Relaxed structures: Mo0.25W0.75Te2 on PtSeS

In the stack, the two sheets are strained by up to about 3% to share a cell.

The stack (Mo3Pt13S13Se13Te24W9), relaxed in r2SCAN+rVV10:
75
Lattice="12.643 0 0 -6.3215 10.9492 0 0 0 23.7613" pbc="T T F"
Se 1.945 0.562 6.942
Se 11.183 1.401 6.941
Se 7.78 2.245 6.939
Se 4.378 3.089 6.939
Se 0.973 3.929 6.94
Se -2.432 4.771 6.939
Se 6.81 5.615 6.94
Se 3.406 6.458 6.94
Se -0.001 7.3 6.939
Se -3.405 8.143 6.941
Se 5.836 8.984 6.942
Se 2.431 9.827 6.94
Se -0.975 10.671 6.939
Pt 0 -0.001 8.362
Pt 9.238 0.841 8.361
Pt 5.835 1.685 8.359
Pt 2.432 2.527 8.359
Pt -0.973 3.368 8.357
Pt 8.267 4.21 8.359
Pt 4.865 5.055 8.358
Pt 1.459 5.896 8.353
Pt -1.946 6.738 8.356
Pt 7.295 7.58 8.362
Pt 3.891 8.422 8.359
Pt 0.485 9.266 8.356
Pt -2.918 10.108 8.361
S 7.288 0.282 9.634
S 3.892 1.124 9.636
S 0.492 1.966 9.632
S 9.727 2.804 9.634
S 6.324 3.65 9.634
S 2.923 4.498 9.626
S -0.485 5.331 9.621
S 8.753 6.169 9.632
S 5.348 7.022 9.634
S 1.941 7.864 9.624
S -1.463 8.7 9.628
S -4.862 9.544 9.637
S 4.373 10.39 9.635
Te 2.418 0.171 13.198
Te 8.741 0.171 13.203
Te -0.751 1.996 13.201
Te 5.579 1.994 13.197
Te 2.414 3.815 13.21
Te 8.736 3.822 13.199
Te -0.747 5.647 13.212
Te 5.579 5.64 13.2
Te -3.904 7.473 13.205
Te 2.423 7.465 13.209
Te -0.738 9.301 13.205
Te 5.579 9.291 13.198
Mo 0.31 0.17 14.961
W 6.627 0.172 14.964
W 3.474 1.987 14.963
W 9.793 2.001 14.963
W 0.302 3.819 14.964
Mo 6.631 3.819 14.964
W -2.85 5.641 14.964
W 3.475 5.647 14.964
Mo 0.311 7.471 14.966
W 6.625 7.469 14.961
W -2.847 9.301 14.962
W 3.475 9.289 14.963
Te 2.418 0.17 16.723
Te 8.739 0.17 16.719
Te -0.744 1.995 16.723
Te 5.577 1.994 16.723
Te 2.417 3.819 16.719
Te 8.74 3.82 16.723
Te -0.744 5.644 16.724
Te 5.577 5.646 16.723
Te -3.905 7.47 16.719
Te 2.419 7.469 16.724
Te -0.744 9.295 16.723
Te 5.578 9.293 16.722
